Relaxed point defects in Ti2Fe3Si3Co8 (P4/mmm)

Each is one defect in a periodic cell, named by the atoms that it adds and removes. Nearby atoms may have rearranged, and its site needn't be the most stable one. Unless it was free, the lattice is the bulk crystal's, which may come from another functional.

Cu in place of one Ti atom (Co32CuFe12Si12Ti7, net moment 76.9 μB), relaxed in r2SCAN:
64
Lattice="5.6923 5.6923 -5.6691 5.6923 -5.6923 -5.6691 -5.6923 -5.6923 -5.6691" pbc="T T T"
Co 4.277 -4.267 -15.56
Fe 2.85 -5.694 -14.167
Co 4.273 -4.271 -12.782
Si 0.04 -8.536 -11.337
Ti 0.007 -5.693 -11.337
Si 2.85 -5.726 -11.337
Si 0.004 -2.844 -11.337
Ti 2.85 -2.844 -11.337
Si 5.696 -2.844 -11.337
Co -1.416 -7.113 -9.891
Co 1.408 -7.094 -9.883
Co -1.418 -4.268 -9.887
Co 1.427 -4.271 -9.891
Co 4.273 -4.271 -9.891
Co -1.418 -1.419 -9.887
Co 1.427 -1.417 -9.891
Co 4.274 -1.417 -9.891
Co 7.118 -1.419 -9.887
Co 1.408 1.406 -9.883
Co 4.292 1.406 -9.883
Co 7.115 1.425 -9.891
Fe -2.842 -8.536 -8.502
Fe 0.008 -8.536 -8.507
Fe -2.842 -5.686 -8.498
Si 0.004 -5.69 -8.502
Fe 2.85 -5.694 -8.507
Fe 0 -2.844 -8.498
Fe 2.85 -2.844 -8.502
Fe 5.7 -2.844 -8.498
Si 0.004 0.002 -8.502
Fe 2.85 0.006 -8.507
Si 5.696 0.002 -8.502
Fe -2.842 -2.844 -8.442
Co -1.419 -7.11 -7.113
Co 1.426 -7.112 -7.117
Co -1.4 -4.286 -7.121
Co 1.423 -4.267 -7.113
Co 4.277 -4.267 -7.113
Co -1.4 -1.402 -7.122
Co 1.423 -1.421 -7.113
Co 4.277 -1.42 -7.113
Co 7.101 -1.402 -7.121
Co 1.425 1.424 -7.117
Co 4.275 1.424 -7.117
Co 7.119 1.421 -7.113
Ti -5.686 -5.688 -5.668
Si -2.842 -5.654 -5.668
Ti 0.001 -5.687 -5.668
Si 2.85 -5.69 -5.668
Cu -2.842 -2.844 -5.667
Si -0.032 -2.844 -5.667
Ti 2.85 -2.844 -5.668
Ti 0.001 -0.001 -5.668
Si 2.85 0.002 -5.668
Ti 2.85 2.848 -5.668
Co -1.4 -1.402 -4.214
Co 1.423 -1.421 -4.222
Co 1.426 1.424 -4.218
Fe -2.842 -2.844 -2.893
Fe 0 -2.844 -2.838
Si 0.004 0.002 -2.833
Co 1.408 1.407 -1.452
Co -1.418 -1.419 -1.448
Co 1.427 -1.417 -1.444

Cu in place of one Fe atom (Co32CuFe11Si12Ti8, net moment 73 μB), relaxed in r2SCAN:
64
Lattice="5.6923 5.6923 -5.6691 5.6923 -5.6923 -5.6691 -5.6923 -5.6923 -5.6691" pbc="T T T"
Co 4.267 -4.272 -15.558
Co 4.267 -4.272 -12.788
Si 0.003 -8.538 -11.328
Si 2.846 -5.695 -11.328
Ti 2.846 -2.846 -11.338
Si 5.695 -2.846 -11.349
Si 2.846 0.003 -11.328
Co -1.425 -7.112 -9.888
Co 1.384 -7.077 -9.912
Co -1.427 -4.266 -9.895
Co 1.42 -4.267 -9.888
Co 4.272 -4.267 -9.888
Co -1.427 -1.427 -9.895
Co 1.42 -1.425 -9.888
Co 4.272 -1.425 -9.888
Co 7.119 -1.427 -9.895
Co 1.384 1.384 -9.912
Co 4.308 1.384 -9.912
Co 7.118 1.42 -9.888
Fe 0.045 -8.538 -8.504
Si -0.006 -5.686 -8.504
Fe 2.846 -5.737 -8.504
Fe -0.004 -2.846 -8.504
Fe 2.846 -2.846 -8.504
Fe 5.696 -2.846 -8.504
Si -0.006 -0.006 -8.504
Fe 2.846 0.045 -8.504
Si 5.698 -0.006 -8.504
Fe 8.538 -0.004 -8.504
Co -1.425 -7.112 -7.119
Co 1.384 -7.077 -7.096
Co -1.427 -4.266 -7.112
Co 1.42 -4.267 -7.119
Co 4.272 -4.267 -7.119
Co -1.427 -1.427 -7.112
Co 1.42 -1.425 -7.119
Co 4.272 -1.425 -7.119
Co 7.119 -1.427 -7.112
Co 1.384 1.384 -7.096
Co 4.308 1.384 -7.096
Co 7.118 1.42 -7.119
Ti 0 -5.692 -5.669
Si 2.846 -5.695 -5.68
Si -0.003 -2.846 -5.659
Ti 2.846 -2.846 -5.669
Ti 0 0 -5.669
Si 2.846 0.003 -5.68
Ti 5.692 0 -5.669
Ti 2.846 2.846 -5.737
Si 5.689 2.846 -5.68
Ti -2.846 -2.846 -5.601
Co -1.384 -1.384 -4.243
Co 1.425 -1.42 -4.219
Co 1.427 1.427 -4.226
Cu -2.846 -2.846 -2.835
Fe -0.045 -2.846 -2.835
Fe 2.846 -2.846 -2.835
Si 0.006 0.006 -2.835
Fe 2.846 0.004 -2.835
Fe 2.846 2.846 -2.835
Co -1.384 -1.384 -1.426
Co 1.425 -1.42 -1.45
Co 1.427 1.427 -1.443
Ti 0 0 0

Cu in place of one Co atom (Co31CuFe12Si12Ti8, net moment 77.6 μB), relaxed in r2SCAN:
64
Lattice="5.6923 5.6923 -5.6691 5.6923 -5.6923 -5.6691 -5.6923 -5.6923 -5.6691" pbc="T T T"
Co 4.27 -4.27 -15.555
Co 4.272 -4.272 -12.784
Ti 0.003 -5.691 -11.336
Si 2.847 -5.691 -11.335
Si 0.002 -2.849 -11.338
Ti 2.847 -2.846 -11.337
Si 5.694 -2.843 -11.34
Co -1.42 -7.109 -9.891
Co 1.426 -7.103 -9.88
Co -1.419 -4.27 -9.89
Co 1.42 -4.268 -9.889
Co 4.273 -4.27 -9.891
Co -1.422 -1.422 -9.888
Co 1.422 -1.422 -9.886
Co 4.276 -1.42 -9.891
Co 7.114 -1.419 -9.89
Cu 1.368 1.368 -9.902
Co 4.281 1.426 -9.88
Co 7.116 1.42 -9.889
Fe -2.844 -8.537 -8.503
Fe 0.001 -8.525 -8.497
Si 0.001 -5.689 -8.502
Fe 2.849 -5.693 -8.502
Fe -0.001 -2.848 -8.501
Fe 2.848 -2.844 -8.503
Fe 5.693 -2.845 -8.509
Si -0.02 -0.02 -8.488
Fe 2.86 0.001 -8.497
Si 5.696 0.001 -8.502
Fe 8.537 -0.001 -8.501
Co -1.422 -7.108 -7.116
Co 1.422 -7.102 -7.11
Co -1.422 -4.272 -7.115
Co 1.421 -4.269 -7.117
Co 4.272 -4.269 -7.12
Co -1.426 -1.426 -7.11
Co 1.42 -1.421 -7.115
Co 4.277 -1.422 -7.116
Co 7.113 -1.422 -7.115
Co 1.424 1.424 -7.12
Co 4.282 1.422 -7.11
Co 7.115 1.421 -7.117
Si -2.836 -5.701 -5.68
Ti 0.002 -5.689 -5.667
Si 2.843 -5.69 -5.669
Ti -2.847 -2.847 -5.66
Si 0.001 -2.845 -5.666
Ti 2.847 -2.845 -5.668
Si 5.684 -2.836 -5.68
Ti 0.001 0.001 -5.669
Si 2.849 0.002 -5.671
Ti 2.848 2.848 -5.676
Co -1.416 -1.416 -4.222
Co 1.422 -1.419 -4.222
Co 1.421 1.421 -4.226
Fe -2.851 -2.851 -2.839
Fe 0 -2.843 -2.833
Si 0.002 0.002 -2.841
Fe 2.847 0.001 -2.84
Fe 2.846 2.846 -2.835
Co 1.423 -1.42 -1.451
Co 1.421 1.421 -1.461
Co -1.417 -1.417 -1.45
Ti -0.019 -0.019 -0.024

Cu in place of one Si atom (Co32CuFe12Si11Ti8, net moment 76.9 μB), relaxed in r2SCAN:
64
Lattice="5.6923 5.6923 -5.6691 5.6923 -5.6923 -5.6691 -5.6923 -5.6923 -5.6691" pbc="T T T"
Fe 2.886 -5.69 -14.171
Fe 5.696 -2.88 -14.171
Co 4.242 -4.236 -12.765
Si 0.004 -8.537 -11.33
Ti 0.004 -5.69 -11.337
Si 2.85 -5.69 -11.343
Si 0.004 -2.844 -11.33
Ti 2.85 -2.844 -11.337
Si 5.696 -2.844 -11.343
Ti 0.004 0.002 -11.296
Si 2.85 0.002 -11.33
Si 8.543 0.002 -11.33
Co -1.416 -7.106 -9.886
Co 1.424 -7.106 -9.886
Co -1.416 -4.274 -9.886
Co 1.424 -4.274 -9.886
Co 4.281 -4.275 -9.891
Co 1.458 -1.452 -9.909
Co 4.28 -1.418 -9.886
Co 7.112 -1.418 -9.886
Co 4.28 1.422 -9.886
Co 7.112 1.422 -9.886
Si 0.004 -5.69 -8.502
Fe 2.854 -5.69 -8.502
Fe 0.004 -2.808 -8.502
Fe 2.854 -2.848 -8.502
Fe 5.696 -2.848 -8.502
Cu 0.004 0.002 -8.502
Fe 2.814 0.002 -8.502
Si 5.696 0.002 -8.502
Co -1.416 -7.106 -7.118
Co 1.424 -7.106 -7.118
Co -1.416 -4.274 -7.118
Co 1.424 -4.274 -7.118
Co 4.281 -4.275 -7.114
Co -1.45 -1.452 -7.096
Co 1.458 -1.452 -7.096
Co 4.28 -1.418 -7.118
Co 7.112 -1.418 -7.118
Co 4.28 1.422 -7.118
Co 7.112 1.422 -7.118
Co 1.458 1.457 -7.096
Ti 0.004 -5.69 -5.668
Ti -2.842 -2.844 -5.668
Si 0.004 -2.844 -5.674
Ti 2.85 -2.844 -5.668
Ti 0.004 0.002 -5.709
Si 2.85 0.002 -5.674
Ti 2.85 2.848 -5.668
Co -4.234 -4.236 -4.24
Co 4.242 -4.236 -4.24
Co -1.411 -1.413 -4.221
Co 1.419 -1.413 -4.221
Co 1.419 1.417 -4.221
Co 4.242 4.24 -4.239
Fe -2.838 -2.84 -2.833
Fe 0.004 -2.84 -2.833
Fe 2.846 -2.84 -2.833
Si 0.004 0.002 -2.833
Fe 2.846 0.002 -2.833
Fe 2.846 2.844 -2.833
Co -1.411 -1.413 -1.445
Co 1.419 -1.413 -1.445
Co 1.419 1.417 -1.445
